Relaxed point defects in FeMo19Si40 (C222)

Each is one defect in a periodic cell, named by the atoms that it adds and removes. Nearby atoms may have rearranged, and its site needn't be the most stable one. Unless it was free, the lattice is the bulk crystal's, which may come from another functional.

One interstitial H atom (FeHMo19Si40, net moment 2.7 μB), relaxed in r2SCAN with the lattice free:
61
Lattice="0.0025 -7.8634 -0.0028 0.008 -0.0032 -8.9842 11.3189 11.7914 -0.0059" pbc="T T T"
Fe 0.009 -0.102 -8.967
Si 2.274 1.268 -8.964
Si 9.073 2.644 -8.974
Si 11.318 6.688 -8.916
Mo 1.13 -5.891 -6.751
Mo 3.398 -1.97 -6.758
Si 1.113 -0.64 -6.786
Si 10.22 4.559 -6.813
Si 1.142 -3.286 -6.749
Si 5.658 -0.648 -6.75
Si 3.412 0.643 -6.745
Si 7.934 0.635 -6.747
Mo 5.666 1.96 -6.748
Si 3.397 3.289 -6.749
Si 7.922 3.277 -6.738
Si 5.672 4.566 -6.747
Mo 7.929 5.893 -6.749
Si 10.171 7.214 -6.719
Mo 10.192 9.815 -6.733
Mo 0.007 -7.862 -4.502
Si 0.009 -5.236 -4.5
Mo 2.27 -3.938 -4.509
Si 0.004 -2.642 -4.502
Si 4.535 -2.637 -4.514
Si 2.271 -1.3 -4.524
Mo 4.532 -0.006 -4.506
Si 2.282 1.302 -4.517
Si 6.798 1.294 -4.497
Si 4.536 2.626 -4.495
Si 9.061 2.631 -4.495
Mo 6.8 3.926 -4.5
Si 9.062 5.216 -4.526
Si 6.797 6.555 -4.507
Mo 9.06 7.852 -4.494
Si 1.151 -4.56 -2.273
Si 3.4 -3.303 -2.26
Mo 1.135 -1.978 -2.273
Si 3.431 -0.674 -2.265
Si 1.19 0.576 -2.311
Si 5.656 0.638 -2.258
Mo 3.39 1.954 -2.252
Mo 7.933 1.961 -2.25
Si 5.671 3.284 -2.256
Si 7.922 4.574 -2.264
Mo 5.666 5.89 -2.257
Mo 10.212 5.9 -2.252
Si 7.928 7.223 -2.254
Si 10.185 8.504 -2.257
Si 10.209 3.266 -2.231
H 0.11 -6.536 -1.057
Mo 2.256 -3.929 -0.013
Si 4.525 -2.632 -0.014
Si 2.255 -1.287 -0.032
Mo 4.526 -0.004 -0.013
Si 6.794 1.302 -0.006
Si 4.519 2.626 -0.007
Mo 6.793 3.928 -0.009
Si 9.045 5.209 -0.014
Si 6.796 6.558 -0.012
Mo 9.061 7.86 -0.009
Si 11.318 9.221 -0.017
